Monoclinic Pd7Sn7Pb from first principles

Pd7Sn7Pb was built from Pd7Sn8 (P2/m; itself a constructed crystal) by replacing 12.5% of the Sn by Pb in an ordered pattern.

How was it computed?
The geometry is from r2SCAN (VASP, 450 eV cutoff) under symmetry constraints. Values from PBEsol (VASP) follow a separate relaxation.

Computing times, on virtual CPUs of a shared Intel Xeon server
Method | k-points | One run
r2SCAN (VASP) | 6×8×3 | 3.4 min on 16 CPUs
PBEsol (VASP) | 6×8×3 | 5.1 min on 8 CPUs
One run is the wall time to compute the 15-atom cell from scratch, at fixed geometry with those k-points, plus any analysis of its bands, orbitals and charges, which differs between methods.

The density of states is a broadened average over interpolated bands, and can be 20% or more from the value at the Fermi level itself.

Where are the atoms?
data_Pd7Sn7Pb
_symmetry_space_group_name_H-M 'Pm'
_symmetry_Int_Tables_number 6
_cell_length_a 5.618
_cell_length_b 4.219
_cell_length_c 13.194
_cell_angle_alpha 90
_cell_angle_beta 102.09
_cell_angle_gamma 90
loop_
_atom_site_label
_atom_site_fract_x
_atom_site_fract_y
_atom_site_fract_z
Pd1 0.9922 0 0.9961
Pd2 0.4946 0 0.9933
Pd3 0.5085 0.5 0.5016
Pd4 0.1743 0 0.7773
Pd5 0.8306 0 0.2185
Pd6 0.8339 0.5 0.7064
Pd7 0.1653 0.5 0.3056
Pb1 0.3226 0 0.1864
Sn1 0.6752 0 0.8115
Sn2 0.8211 0 0.5668
Sn3 0.1921 0 0.4408
Sn4 0.1931 0.5 0.9167
Sn5 0.7859 0.5 0.0773
Sn6 0.6891 0.5 0.3302
Sn7 0.3216 0.5 0.6715

What does the calculation predict?
Method | Formation energy (eV/atom) | Volume per atom (Å³) | Density of states within 0.4 eV of E_F (states/eV per atom)
r2SCAN | −0.413 | 20.39 | 0.37
PBEsol | −0.478 | 19.89 | 0.39

It has no band gap in r2SCAN, and the states at the Fermi level are mainly Pd d and Sn p.

What is known of its stability?
At 0 K, the machine-learned potential PET-MAD-S 1.6 finds no imaginary vibration in a supercell of 60 atoms. Its r2SCAN energy of mixing from Pd7Sn8 and Pd7Pb8 in the P2/m structure is +9 meV/atom.